Relaxed point defects in ZrN2Zn (P3m1)

Each is one defect in a periodic cell, named by the atoms that it adds and removes. Nearby atoms may have rearranged, and its site needn't be the most stable one. Unless it was free, the lattice is the bulk crystal's, which may come from another functional.

One N vacancy (N35Zn18Zr18, charge +3), loosely relaxed in r2SCAN:
71
Lattice="9.8368 0 0 4.9184 8.5189 0 0 0 10.5486" pbc="T T T"
Zr 4.944 2.852 0.12
Zr 8.199 2.861 0.121
Zr 6.572 5.678 0.119
Zr 0.013 0.012 0.176
Zr 3.296 0.012 0.173
Zr 6.565 0.01 0.188
Zr 1.655 2.85 0.177
Zr 3.289 5.689 0.185
Zr 9.851 5.693 0.185
N 11.474 4.726 1.147
N 9.829 7.574 1.149
N 13.121 7.577 1.145
N 3.288 1.898 1.154
N 6.557 1.899 1.157
N 9.825 1.9 1.152
N 4.923 4.727 1.155
N 8.19 4.729 1.155
N 6.56 7.561 1.153
Zn 3.659 2.103 2.981
Zn 9.456 2.105 2.979
Zn 6.551 7.128 2.976
Zn 6.562 1.924 3.078
Zn 4.959 4.697 3.076
Zn 8.149 4.697 3.073
Zn 11.479 4.725 3.057
Zn 9.833 7.57 3.059
Zn 13.12 7.566 3.056
N 4.884 0.927 4.109
N 8.222 0.927 4.102
N 3.25 3.756 4.104
N 6.55 3.77 4.126
N 9.855 3.755 4.115
N 4.918 6.644 4.103
N 8.182 6.644 4.109
N 11.469 6.617 4.086
Zr 6.573 0.013 5.395
Zr 3.295 5.681 5.395
Zr 9.84 5.686 5.385
Zr 8.213 2.85 5.53
Zr 4.929 2.857 5.53
Zr 6.575 5.686 5.529
Zr 8.32 8.459 5.549
Zr 11.491 2.974 5.551
Zr 14.659 8.47 5.552
N 3.245 1.866 6.398
N 6.559 1.863 6.426
N 9.882 1.871 6.4
N 4.896 4.75 6.43
N 8.221 4.743 6.428
N 11.473 4.755 6.445
N 6.558 7.618 6.394
N 9.855 7.562 6.443
N 13.113 7.564 6.442
Zn 3.263 1.88 8.364
Zn 6.555 1.857 8.367
Zn 9.854 1.878 8.367
Zn 4.89 4.745 8.371
Zn 8.221 4.746 8.369
Zn 11.474 4.739 8.399
Zn 6.556 7.587 8.363
Zn 9.844 7.563 8.396
Zn 13.103 7.562 8.397
N 4.907 0.937 9.349
N 6.548 3.777 9.334
N 1.633 0.937 9.368
N 8.192 0.936 9.356
N 3.269 3.776 9.352
N 9.829 3.775 9.351
N 4.911 6.621 9.355
N 8.187 6.622 9.351
N 11.468 6.619 9.353

One N vacancy (N35Zn18Zr18, charge -3), loosely relaxed in r2SCAN:
71
Lattice="9.8368 0 0 4.9184 8.5189 0 0 0 10.5486" pbc="T T T"
Zr 3.29 0.012 0.199
Zr 6.58 0.026 0.174
Zr 4.906 2.853 0.198
Zr 8.205 2.855 0.163
Zr 11.478 2.862 0.191
Zr 3.295 5.701 0.168
Zr 6.569 5.69 0.167
Zr 9.845 5.697 0.174
Zr 0.023 0.022 0.259
N 6.544 1.885 1.146
N 9.825 1.925 1.138
N 4.913 4.721 1.148
N 8.198 4.726 1.132
N 6.582 7.532 1.135
N 3.272 1.878 1.201
N 11.474 4.74 1.157
N 9.846 7.563 1.157
N 13.096 7.552 1.159
Zn 10.007 1.798 3.101
Zn 6.481 1.874 3.089
Zn 4.868 4.683 3.09
Zn 8.196 4.718 3.074
Zn 11.47 4.728 3.111
Zn 9.833 7.558 3.111
Zn 13.143 7.589 3.105
Zn 6.561 7.752 3.106
Zn 2.946 1.696 3.164
N 6.525 3.768 4.049
N 4.858 0.932 4.087
N 8.074 0.97 4.06
N 3.246 3.775 4.094
N 9.793 3.878 4.077
N 4.899 6.535 4.056
N 8.257 6.528 4.073
N 11.495 6.639 4.094
Zr 0.164 0.091 5.229
Zr 8.234 2.838 5.371
Zr 4.912 2.852 5.432
Zr 6.58 5.725 5.372
Zr 6.625 0.019 5.481
Zr 11.479 2.903 5.47
Zr 3.323 5.732 5.477
Zr 9.836 5.691 5.472
Zr 8.255 8.511 5.458
N 3.305 1.916 6.449
N 6.555 1.918 6.429
N 9.828 1.925 6.408
N 4.936 4.728 6.429
N 8.183 4.723 6.417
N 6.584 7.549 6.414
N 13.183 7.62 6.404
N 11.51 4.784 6.471
N 9.889 7.576 6.472
Zn 9.834 1.85 8.333
Zn 6.554 1.892 8.348
Zn 4.921 4.71 8.349
Zn 8.194 4.718 8.337
Zn 6.548 7.561 8.335
Zn 13.151 7.576 8.33
Zn 3.277 1.874 8.365
Zn 11.478 4.716 8.378
Zn 9.844 7.555 8.38
N 1.626 0.925 9.385
N 4.907 0.928 9.386
N 8.189 0.925 9.378
N 3.276 3.761 9.381
N 6.543 3.766 9.36
N 9.833 3.769 9.358
N 4.91 6.61 9.373
N 8.196 6.602 9.362
N 11.482 6.606 9.382

One N vacancy (N35Zn18Zr18, charge +1), loosely relaxed in r2SCAN:
71
Lattice="9.8368 0 0 4.9184 8.5189 0 0 0 10.5486" pbc="T T T"
Zr 0.019 0.016 0.18
Zr 3.296 0.017 0.18
Zr 6.567 0.009 0.172
Zr 1.657 2.851 0.18
Zr 4.935 2.852 0.168
Zr 8.213 2.862 0.167
Zr 3.296 5.692 0.171
Zr 6.575 5.692 0.168
Zr 9.854 5.693 0.171
N 6.562 1.888 1.148
N 4.919 4.735 1.148
N 11.477 4.734 1.146
N 9.837 7.566 1.145
N 13.116 7.573 1.142
N 3.279 1.893 1.165
N 9.838 1.893 1.166
N 8.201 4.739 1.153
N 6.562 7.573 1.162
Zn 3.26 1.867 3.104
Zn 6.558 1.895 3.077
Zn 9.855 1.859 3.1
Zn 4.928 4.723 3.076
Zn 8.18 4.721 3.077
Zn 11.481 4.717 3.069
Zn 6.54 7.6 3.097
Zn 9.835 7.573 3.067
Zn 13.12 7.571 3.066
N 4.9 0.931 4.083
N 8.21 0.938 4.077
N 3.263 3.766 4.085
N 6.552 3.777 4.089
N 9.85 3.769 4.113
N 4.919 6.634 4.091
N 8.191 6.64 4.109
N 11.469 6.618 4.085
Zr 6.57 0.012 5.419
Zr 3.283 5.675 5.418
Zr 9.829 5.679 5.401
Zr 4.926 2.838 5.455
Zr 8.205 2.837 5.459
Zr 11.48 2.927 5.516
Zr 6.568 5.688 5.456
Zr 8.266 8.476 5.509
Zr 14.692 8.484 5.511
N 3.256 1.877 6.404
N 6.556 1.882 6.421
N 9.858 1.878 6.407
N 4.909 4.732 6.414
N 8.203 4.729 6.416
N 11.481 4.749 6.431
N 6.552 7.595 6.405
N 9.857 7.578 6.429
N 13.113 7.567 6.43
Zn 3.276 1.888 8.358
Zn 6.557 1.888 8.363
Zn 9.841 1.885 8.364
Zn 4.915 4.728 8.358
Zn 8.2 4.73 8.361
Zn 11.477 4.73 8.375
Zn 6.558 7.575 8.362
Zn 9.839 7.568 8.374
Zn 13.112 7.566 8.378
N 11.47 6.615 9.344
N 1.634 0.935 9.362
N 4.91 0.938 9.354
N 8.191 0.938 9.361
N 3.271 3.773 9.356
N 6.55 3.779 9.358
N 9.83 3.773 9.351
N 4.912 6.618 9.355
N 8.189 6.618 9.352

One N vacancy (N35Zn18Zr18, charge -1), relaxed in r2SCAN:
71
Lattice="9.8368 0 0 4.9184 8.5189 0 0 0 10.5486" pbc="T T T"
Zr 0.022 0.018 0.202
Zr 3.286 0.01 0.196
Zr 6.573 0.01 0.164
Zr 1.648 2.85 0.196
Zr 4.927 2.849 0.169
Zr 8.212 2.845 0.185
Zr 3.295 5.693 0.171
Zr 6.566 5.697 0.19
Zr 9.844 5.688 0.173
N 6.55 1.887 1.143
N 4.909 4.725 1.144
N 8.197 4.731 1.141
N 9.841 7.569 1.149
N 13.107 7.569 1.141
N 3.275 1.89 1.166
N 9.835 1.893 1.182
N 11.476 4.74 1.153
N 6.558 7.564 1.182
Zn 3.102 1.834 3.119
Zn 6.55 1.858 3.083
Zn 4.897 4.708 3.082
Zn 8.188 4.695 3.076
Zn 11.468 4.727 3.098
Zn 9.824 7.556 3.091
Zn 13.116 7.564 3.075
Zn 10.046 1.912 3.157
Zn 6.636 7.702 3.167
N 8.191 0.937 4.048
N 4.859 0.934 4.072
N 3.249 3.763 4.102
N 6.528 3.75 4.068
N 9.79 3.84 4.09
N 8.231 6.515 4.078
N 4.875 6.558 4.056
N 11.477 6.63 4.08
Zr 0.042 0.012 5.359
Zr 6.597 0.004 5.444
Zr 4.924 2.841 5.422
Zr 8.227 2.851 5.423
Zr 3.322 5.718 5.443
Zr 6.579 5.7 5.399
Zr 9.832 5.686 5.429
Zr 11.482 2.947 5.524
Zr 8.262 8.475 5.468
N 3.237 1.867 6.389
N 6.552 1.895 6.411
N 9.845 1.886 6.415
N 4.922 4.72 6.417
N 8.177 4.721 6.428
N 6.56 7.574 6.417
N 9.875 7.579 6.438
N 13.154 7.607 6.417
N 11.485 4.788 6.458
Zn 3.261 1.873 8.339
Zn 6.556 1.893 8.346
Zn 9.833 1.885 8.351
Zn 4.921 4.727 8.35
Zn 8.189 4.725 8.358
Zn 11.477 4.732 8.378
Zn 6.553 7.567 8.351
Zn 9.835 7.568 8.366
Zn 13.128 7.577 8.353
N 1.623 0.934 9.375
N 4.899 0.937 9.36
N 8.191 0.94 9.367
N 3.265 3.766 9.361
N 6.545 3.771 9.365
N 9.828 3.775 9.372
N 4.912 6.616 9.368
N 8.185 6.616 9.371
N 11.471 6.62 9.358

One N vacancy (N35Zn18Zr18, charge +2, atomic moments summing to 0.4 μB), relaxed in r2SCAN:
71
Lattice="9.8368 0 0 4.9184 8.5189 0 0 0 10.5486" pbc="T T T"
Zr 4.941 2.857 0.148
Zr 8.207 2.857 0.145
Zr 6.572 5.686 0.145
Zr 0.012 0.013 0.175
Zr 3.295 0.014 0.173
Zr 6.573 0.017 0.18
Zr 1.656 2.854 0.174
Zr 3.298 5.691 0.179
Zr 9.849 5.692 0.178
N 11.476 4.733 1.146
N 9.836 7.573 1.146
N 13.118 7.574 1.147
N 3.283 1.896 1.153
N 6.558 1.896 1.152
N 9.835 1.896 1.153
N 4.923 4.733 1.153
N 8.194 4.731 1.152
N 6.56 7.57 1.155
Zn 3.501 2.016 3.034
Zn 9.607 2.014 3.032
Zn 6.552 7.298 3.03
Zn 6.556 1.908 3.079
Zn 4.943 4.706 3.081
Zn 8.162 4.698 3.077
Zn 11.479 4.725 3.063
Zn 9.836 7.571 3.063
Zn 13.119 7.57 3.064
N 4.893 0.934 4.09
N 8.21 0.937 4.09
N 3.259 3.765 4.094
N 6.55 3.772 4.114
N 9.846 3.765 4.107
N 4.92 6.633 4.092
N 8.187 6.633 4.106
N 11.469 6.617 4.088
Zr 6.566 0.01 5.411
Zr 3.293 5.684 5.409
Zr 9.839 5.681 5.398
Zr 4.934 2.85 5.501
Zr 8.204 2.849 5.503
Zr 11.484 2.942 5.523
Zr 6.568 5.682 5.501
Zr 8.291 8.476 5.521
Zr 14.679 8.475 5.524
N 3.254 1.876 6.403
N 6.558 1.872 6.43
N 9.864 1.873 6.402
N 4.902 4.74 6.429
N 8.212 4.739 6.428
N 11.482 4.749 6.434
N 6.557 7.603 6.399
N 9.854 7.568 6.435
N 13.108 7.567 6.434
Zn 3.27 1.885 8.362
Zn 6.557 1.87 8.37
Zn 9.846 1.882 8.362
Zn 4.904 4.735 8.37
Zn 8.21 4.737 8.369
Zn 11.476 4.737 8.384
Zn 6.556 7.58 8.361
Zn 9.843 7.565 8.385
Zn 13.106 7.562 8.385
N 1.632 0.937 9.364
N 4.909 0.938 9.355
N 8.194 0.937 9.355
N 3.27 3.776 9.354
N 6.551 3.777 9.352
N 9.829 3.774 9.351
N 4.912 6.619 9.354
N 8.188 6.62 9.351
N 11.469 6.617 9.355

One N vacancy (N35Zn18Zr18, charge -2, atomic moments summing to 0.6 μB), loosely relaxed in r2SCAN:
71
Lattice="9.8368 0 0 4.9184 8.5189 0 0 0 10.5486" pbc="T T T"
Zr 0.018 0.017 0.198
Zr 3.288 0.005 0.195
Zr 6.578 0.013 0.17
Zr 8.205 2.847 0.178
Zr 1.648 2.854 0.19
Zr 4.918 2.852 0.186
Zr 3.296 5.694 0.173
Zr 6.568 5.691 0.181
Zr 9.842 5.693 0.178
N 6.547 1.886 1.143
N 4.912 4.724 1.147
N 8.196 4.725 1.139
N 3.267 1.882 1.173
N 9.831 1.901 1.153
N 11.474 4.737 1.155
N 6.559 7.554 1.156
N 9.843 7.568 1.156
N 13.111 7.563 1.15
Zn 3.019 1.768 3.135
Zn 6.503 1.861 3.088
Zn 10.017 1.894 3.127
Zn 4.876 4.689 3.089
Zn 8.191 4.709 3.078
Zn 11.468 4.73 3.107
Zn 9.828 7.557 3.107
Zn 13.124 7.574 3.095
Zn 6.62 7.721 3.132
N 8.124 0.958 4.043
N 4.845 0.932 4.078
N 3.237 3.751 4.09
N 6.523 3.756 4.054
N 9.792 3.866 4.081
N 4.888 6.543 4.051
N 8.249 6.52 4.076
N 11.487 6.633 4.091
Zr 0.146 0.081 5.268
Zr 4.919 2.849 5.428
Zr 8.231 2.846 5.395
Zr 6.582 5.715 5.388
Zr 6.623 0.01 5.469
Zr 11.482 2.912 5.504
Zr 3.325 5.736 5.468
Zr 9.835 5.692 5.459
Zr 8.245 8.498 5.477
N 3.287 1.9 6.429
N 6.552 1.905 6.417
N 9.822 1.925 6.419
N 4.927 4.725 6.42
N 8.184 4.721 6.423
N 6.577 7.536 6.426
N 13.174 7.613 6.408
N 11.499 4.781 6.466
N 9.883 7.577 6.46
Zn 6.555 1.893 8.343
Zn 9.83 1.872 8.342
Zn 4.923 4.719 8.345
Zn 8.193 4.722 8.346
Zn 6.55 7.556 8.344
Zn 13.135 7.573 8.333
Zn 3.273 1.873 8.356
Zn 11.477 4.727 8.379
Zn 9.839 7.561 8.375
N 1.625 0.928 9.375
N 4.904 0.932 9.378
N 8.186 0.932 9.369
N 3.27 3.764 9.372
N 6.544 3.767 9.365
N 9.83 3.772 9.375
N 4.91 6.608 9.372
N 8.191 6.607 9.373
N 11.475 6.613 9.378

One Zr vacancy (N36Zn18Zr17, charge -4), relaxed in r2SCAN:
71
Lattice="9.8368 0 0 4.9184 8.5189 0 0 0 10.5486" pbc="T T T"
Zr 4.93 2.849 0.08
Zr 3.189 0 0.166
Zr 8.268 2.774 0.166
Zr 11.425 2.77 0.164
Zr 9.851 5.69 0.216
Zr 6.531 5.776 0.167
Zr 13.161 5.776 0.167
Zr 11.577 8.514 0.164
N 3.285 1.899 1.14
N 6.549 1.898 1.138
N 4.917 4.721 1.141
N 8.192 4.731 1.124
N 11.485 4.726 1.123
N 9.834 7.582 1.122
N 9.839 2.095 1.229
N 6.734 7.475 1.227
N 12.939 7.474 1.229
Zn 3.271 1.883 3.05
Zn 8.202 4.728 3.04
Zn 11.471 4.729 3.04
Zn 9.836 7.557 3.039
Zn 9.834 1.84 3.079
Zn 6.566 1.883 3.05
Zn 4.918 4.738 3.052
Zn 6.518 7.589 3.08
Zn 13.151 7.589 3.082
N 1.627 0.934 4.111
N 4.909 0.923 4.074
N 8.191 0.936 4.11
N 3.26 3.78 4.075
N 6.559 3.78 4.072
N 9.828 3.788 4.129
N 4.91 6.62 4.107
N 8.198 6.608 4.13
N 11.458 6.609 4.127
Zr 4.934 2.855 5.407
Zr 0.016 0.015 5.489
Zr 3.294 0.011 5.454
Zr 6.573 0.007 5.458
Zr 8.219 2.857 5.458
Zr 11.484 2.856 5.454
Zr 6.578 5.7 5.457
Zr 9.853 5.693 5.47
Zr 13.124 5.701 5.458
N 3.292 1.901 6.381
N 6.545 1.899 6.381
N 9.835 1.893 6.446
N 4.917 4.719 6.381
N 8.189 4.73 6.435
N 11.485 4.728 6.436
N 6.559 7.571 6.446
N 9.835 7.579 6.436
N 13.115 7.573 6.448
Zn 3.293 1.899 8.343
Zn 6.539 1.899 8.342
Zn 4.916 4.709 8.341
Zn 8.176 4.715 8.404
Zn 11.493 4.717 8.405
Zn 9.832 7.588 8.406
Zn 9.837 1.722 8.46
Zn 6.415 7.651 8.46
Zn 13.264 7.655 8.46
N 1.736 1 9.267
N 4.913 0.959 9.309
N 8.089 1.001 9.267
N 3.29 3.772 9.308
N 6.529 3.766 9.3
N 9.826 3.766 9.33
N 4.913 6.499 9.267
N 8.177 6.62 9.334
N 11.474 6.619 9.339

One Zr vacancy (N36Zn18Zr17, charge -3, atomic moments summing to 0.8 μB), loosely relaxed in r2SCAN:
71
Lattice="9.8368 0 0 4.9184 8.5189 0 0 0 10.5486" pbc="T T T"
Zr 4.933 2.853 0.125
Zr 8.267 2.773 0.172
Zr 11.417 2.782 0.198
Zr 9.849 5.688 0.209
Zr 6.532 5.779 0.173
Zr 13.152 5.785 0.179
Zr 8.116 8.507 0.199
Zr 11.583 8.505 0.18
N 3.286 1.899 1.145
N 6.549 1.894 1.142
N 4.913 4.726 1.143
N 8.189 4.728 1.12
N 11.484 4.728 1.125
N 9.836 7.581 1.122
N 9.838 2.076 1.225
N 6.72 7.484 1.226
N 12.942 7.476 1.233
Zn 8.201 4.728 3.043
Zn 11.471 4.732 3.049
Zn 9.839 7.556 3.047
Zn 9.835 1.837 3.083
Zn 3.272 1.883 3.062
Zn 6.563 1.883 3.061
Zn 4.917 4.74 3.062
Zn 6.514 7.594 3.084
Zn 13.156 7.591 3.09
N 1.628 0.937 4.11
N 4.909 0.922 4.076
N 8.192 0.936 4.104
N 3.261 3.782 4.07
N 6.561 3.781 4.07
N 9.829 3.787 4.121
N 4.91 6.62 4.106
N 8.197 6.608 4.117
N 11.46 6.611 4.123
Zr 4.929 2.858 5.402
Zr 0.014 0.017 5.489
Zr 3.29 0.001 5.45
Zr 6.579 0.005 5.458
Zr 8.223 2.852 5.454
Zr 11.482 2.859 5.45
Zr 6.583 5.704 5.454
Zr 9.847 5.692 5.466
Zr 13.122 5.696 5.46
N 3.29 1.897 6.38
N 6.544 1.903 6.377
N 9.839 1.894 6.448
N 4.923 4.72 6.378
N 8.187 4.725 6.432
N 11.481 4.729 6.433
N 6.554 7.573 6.449
N 9.838 7.58 6.43
N 13.119 7.569 6.449
Zn 3.32 1.913 8.33
Zn 6.536 1.907 8.327
Zn 4.923 4.707 8.328
Zn 9.836 1.742 8.448
Zn 8.177 4.717 8.391
Zn 11.489 4.725 8.392
Zn 6.432 7.64 8.449
Zn 9.836 7.583 8.39
Zn 13.26 7.651 8.451
N 1.741 1.002 9.254
N 4.905 0.958 9.296
N 8.081 0.999 9.256
N 3.286 3.762 9.298
N 6.523 3.76 9.307
N 9.827 3.762 9.332
N 4.908 6.491 9.26
N 8.176 6.621 9.336
N 11.472 6.619 9.342

One interstitial N atom (N37Zn18Zr18, charge +1, atomic moments summing to 1.5 μB), loosely relaxed in r2SCAN:
73
Lattice="9.8368 0 0 4.9184 8.5189 0 0 0 10.5486" pbc="T T T"
Zr 1.679 2.851 0.12
Zr 3.311 5.673 0.12
Zr 0.03 0.001 0.164
Zr 3.309 0.009 0.187
Zr 6.586 0.002 0.171
Zr 4.947 2.847 0.162
Zr 8.232 2.85 0.171
Zr 6.585 5.686 0.188
Zr 9.869 5.682 0.188
N 6.569 1.888 1.14
N 9.879 1.908 1.088
N 11.499 4.721 1.148
N 13.121 7.532 1.096
N 3.292 1.893 1.153
N 4.926 4.723 1.154
N 8.212 4.723 1.157
N 6.564 7.571 1.159
N 9.856 7.565 1.155
Zn 6.31 2.031 3.026
Zn 10.226 2.016 2.964
Zn 13.185 7.168 2.969
Zn 3.332 1.891 3.09
Zn 4.93 4.686 3.091
Zn 8.223 4.671 3.088
Zn 11.512 4.698 3.085
Zn 6.62 7.531 3.085
Zn 9.896 7.571 3.086
N 8.828 0.583 3.496
N 1.729 0.927 4.099
N 4.919 0.932 4.113
N 7.851 1.132 4.105
N 9.845 3.736 4.094
N 3.282 3.764 4.114
N 6.552 3.782 4.128
N 4.962 6.542 4.113
N 8.228 6.59 4.083
N 11.512 6.623 4.094
Zr 3.302 0.021 5.422
Zr 6.564 5.677 5.422
Zr 9.857 5.689 5.407
Zr 4.929 2.849 5.505
Zr 1.667 2.851 5.489
Zr 3.301 5.68 5.487
Zr 5.002 8.487 5.483
Zr 8.208 2.91 5.55
Zr 11.429 8.507 5.573
N 3.285 1.874 6.446
N 9.828 1.86 6.408
N 4.934 4.732 6.442
N 11.482 4.731 6.425
N 8.223 4.756 6.438
N 9.826 7.541 6.441
N 6.571 7.569 6.42
N 13.138 7.592 6.41
N 6.561 1.895 6.467
Zn 3.293 1.851 8.374
Zn 6.562 1.886 8.397
Zn 9.837 1.872 8.36
Zn 4.947 4.722 8.37
Zn 8.209 4.739 8.377
Zn 11.469 4.731 8.356
Zn 9.83 7.545 8.378
Zn 6.57 7.552 8.368
Zn 13.125 7.573 8.361
N 1.642 0.919 9.348
N 3.29 3.763 9.341
N 9.839 3.776 9.341
N 4.927 6.608 9.344
N 11.474 6.606 9.345
N 4.921 0.922 9.363
N 8.2 0.93 9.364
N 6.564 3.778 9.365
N 8.197 6.611 9.368

One interstitial N atom (N37Zn18Zr18, charge +3), loosely relaxed in r2SCAN:
73
Lattice="9.8368 0 0 4.9184 8.5189 0 0 0 10.5486" pbc="T T T"
Zr 8.226 2.875 0.121
Zr 6.604 5.691 0.117
Zr 0.035 0.02 0.176
Zr 3.33 0.026 0.186
Zr 6.606 0.028 0.223
Zr 1.687 2.872 0.189
Zr 4.968 2.873 0.156
Zr 3.326 5.707 0.226
Zr 9.88 5.709 0.221
N 3.317 1.909 1.169
N 6.591 1.919 1.18
N 9.852 1.924 1.157
N 4.962 4.745 1.179
N 8.216 4.74 1.172
N 11.506 4.739 1.179
N 6.594 7.563 1.156
N 9.86 7.592 1.179
N 13.161 7.594 1.183
Zn 3.724 2.144 2.991
Zn 9.314 2.177 2.951
Zn 6.551 6.977 2.953
Zn 6.542 1.933 3.103
Zn 4.954 4.692 3.105
Zn 8.186 4.721 3.1
Zn 11.482 4.721 3.095
Zn 9.836 7.571 3.094
Zn 13.107 7.559 3.097
N 1.078 0.623 3.271
N 1.926 1.123 3.875
N 4.925 0.944 4.136
N 8.199 0.943 4.135
N 3.293 3.787 4.143
N 9.854 3.77 4.133
N 4.924 6.621 4.136
N 8.199 6.64 4.134
N 11.481 6.619 4.119
N 6.567 3.783 4.153
Zr 6.581 0.037 5.431
Zr 3.314 5.69 5.437
Zr 9.861 5.695 5.426
Zr 4.963 2.868 5.564
Zr 8.227 2.869 5.552
Zr 11.515 2.971 5.584
Zr 6.589 5.694 5.551
Zr 8.336 8.492 5.581
Zr 14.662 8.468 5.58
N 3.277 1.891 6.445
N 9.894 1.875 6.416
N 6.575 7.631 6.412
N 6.583 1.88 6.468
N 4.921 4.755 6.469
N 8.235 4.754 6.459
N 11.497 4.767 6.477
N 9.877 7.57 6.476
N 13.114 7.575 6.475
Zn 3.292 1.895 8.393
Zn 6.578 1.854 8.397
Zn 9.888 1.889 8.376
Zn 4.907 4.749 8.399
Zn 8.265 4.758 8.386
Zn 11.507 4.763 8.427
Zn 6.587 7.602 8.373
Zn 9.892 7.571 8.426
Zn 13.117 7.567 8.425
N 1.661 0.949 9.391
N 8.222 0.948 9.377
N 4.94 0.95 9.384
N 3.298 3.792 9.386
N 6.582 3.788 9.369
N 9.865 3.787 9.37
N 4.937 6.635 9.375
N 8.221 6.634 9.367
N 11.5 6.63 9.4

One interstitial N atom (N37Zn18Zr18, charge -1), loosely relaxed in r2SCAN:
73
Lattice="9.8368 0 0 4.9184 8.5189 0 0 0 10.5486" pbc="T T T"
Zr 4.983 2.882 0.142
Zr 3.327 5.719 0.147
Zr 3.327 0.048 0.158
Zr 6.594 0.026 0.226
Zr 9.875 0.073 0.222
Zr 8.268 2.847 0.221
Zr 6.622 5.711 0.167
Zr 9.902 5.7 0.16
N 10.145 2.075 1.005
N 3.329 1.919 1.091
N 4.959 4.763 1.137
N 11.521 4.763 1.101
N 6.455 1.891 1.161
N 8.245 4.744 1.157
N 13.064 7.491 1.163
N 6.586 7.6 1.152
N 9.852 7.58 1.15
N 9.078 1.462 1.643
Zn 3.255 1.892 3.021
Zn 11.466 4.702 3.029
Zn 6.537 1.854 3.085
Zn 4.916 4.728 3.063
Zn 8.188 4.697 3.087
Zn 6.529 7.568 3.085
Zn 9.834 7.566 3.082
Zn 13.078 7.575 3.089
Zn 9.786 1.858 3.359
N 1.617 0.926 4.089
N 4.885 0.927 4.09
N 3.259 3.767 4.063
N 6.543 3.753 4.087
N 9.814 3.767 4.094
N 4.886 6.623 4.088
N 8.169 6.603 4.073
N 11.447 6.603 4.089
N 8.108 0.895 4.235
Zr 4.913 2.846 5.415
Zr 6.56 5.683 5.442
Zr 9.834 5.682 5.423
Zr 13.109 5.677 5.413
Zr 8.19 8.518 5.421
Zr 6.55 0 5.494
Zr 1.643 2.844 5.452
Zr 8.169 2.833 5.509
Zr 14.73 8.504 5.513
N 3.269 1.885 6.383
N 9.829 1.888 6.434
N 4.9 4.724 6.401
N 8.174 4.733 6.419
N 11.464 4.724 6.387
N 9.787 7.544 6.426
N 6.544 7.551 6.422
N 6.51 1.893 6.454
N 13.092 7.53 6.458
Zn 3.368 1.877 8.303
Zn 4.955 4.751 8.342
Zn 11.505 4.812 8.309
Zn 6.597 1.905 8.388
Zn 9.866 1.909 8.366
Zn 8.231 4.748 8.362
Zn 6.59 7.589 8.365
Zn 9.856 7.583 8.365
Zn 13.15 7.593 8.394
N 1.711 0.942 9.279
N 4.948 0.947 9.33
N 3.336 3.811 9.269
N 9.867 3.845 9.275
N 11.492 6.648 9.326
N 8.231 0.963 9.372
N 6.599 3.794 9.356
N 4.954 6.65 9.366
N 8.213 6.629 9.351
Zr 1.73 2.903 10.512

One interstitial N atom (N37Zn18Zr18, charge -3), loosely relaxed in r2SCAN:
73
Lattice="9.8368 0 0 4.9184 8.5189 0 0 0 10.5486" pbc="T T T"
Zr 3.298 0.008 0.096
Zr 6.56 0.01 0.104
Zr 1.65 2.853 0.101
Zr 8.223 2.864 0.106
Zr 6.587 5.689 0.101
Zr 13.117 5.688 0.099
Zr 4.933 2.853 0.246
Zr 9.855 5.689 0.235
Zr 0.011 0.013 0.74
N 3.268 1.889 1.146
N 6.572 1.889 1.15
N 9.842 2.092 1.093
N 4.921 4.747 1.15
N 8.19 4.728 1.146
N 11.484 4.728 1.147
N 6.731 7.479 1.09
N 12.948 7.477 1.093
N 9.837 7.576 1.148
N 9.836 0.002 2.846
Zn 9.901 2.018 3.031
Zn 6.67 7.516 3.03
Zn 13.005 7.508 3.037
Zn 3.324 1.91 3.094
Zn 6.521 1.901 3.097
Zn 4.912 4.691 3.096
Zn 8.161 4.703 3.101
Zn 11.52 4.714 3.101
Zn 9.837 7.611 3.102
N 4.911 0.949 4.1
N 3.283 3.773 4.102
N 6.542 3.772 4.111
N 9.83 3.771 4.07
N 8.179 6.616 4.069
N 11.472 6.618 4.075
N 1.866 1.08 4.252
N 7.951 1.062 4.269
N 4.904 6.351 4.262
Zr 9.83 0.002 5.021
Zr 4.922 2.846 5.444
Zr 9.837 5.682 5.426
Zr 3.245 0.029 5.512
Zr 6.597 0.03 5.528
Zr 1.648 2.804 5.513
Zr 8.197 2.796 5.499
Zr 3.327 5.7 5.525
Zr 6.521 5.704 5.51
N 9.835 1.836 6.402
N 8.217 4.742 6.427
N 11.448 4.745 6.432
N 9.828 7.54 6.432
N 6.505 7.6 6.404
N 13.157 7.593 6.42
N 3.308 1.909 6.505
N 6.514 1.914 6.507
N 4.916 4.682 6.511
Zn 8.243 4.757 8.339
Zn 11.428 4.752 8.345
Zn 9.836 7.515 8.346
Zn 9.837 1.757 8.353
Zn 3.318 1.912 8.401
Zn 6.525 1.914 8.405
Zn 4.922 4.69 8.408
Zn 6.44 7.64 8.354
Zn 13.236 7.641 8.364
N 9.828 3.796 9.321
N 8.204 6.611 9.324
N 11.451 6.604 9.33
N 1.635 0.941 9.395
N 4.917 0.94 9.353
N 8.191 0.941 9.398
N 3.277 3.779 9.357
N 6.543 3.773 9.358
N 4.913 6.616 9.394
